Relaxed point defects in Sc2Hf3P6 (C2/m)

Each is one defect in a periodic cell, named by the atoms that it adds and removes. Nearby atoms may have rearranged, and its site needn't be the most stable one. Unless it was free, the lattice is the bulk crystal's, which may come from another functional.

One interstitial He atom (HeHf6P12Sc4), relaxed in r2SCAN with the lattice free:
23
Lattice="2.1496 11.1286 12.3011 1.065 -16.6928 -12.2995 2.1496 22.2571 12.3011" pbc="T T T"
P 1.112 -11.107 -7.746
Hf 1.091 -3.705 -3.07
P 2.157 -5.543 -1.557
P 2.156 -1.832 -1.561
P 1.093 0.021 1.537
P 1.094 3.732 1.541
Hf 2.171 5.586 3.05
Hf 2.159 1.86 3.05
P 3.221 3.709 4.558
P 3.221 7.462 4.558
Sc 1.093 7.448 6.14
P 2.179 9.273 7.723
P 2.179 13.027 7.723
Hf 3.229 11.15 9.231
Hf 3.241 14.876 9.231
P 4.306 13.003 10.74
Sc 2.167 13.019 12.29
Sc 2.167 20.409 12.29
P 3.243 18.567 13.842
Hf 4.309 20.44 15.351
He 3.242 22.278 18.441
Sc 3.242 25.98 18.441
P 4.288 27.843 20.027
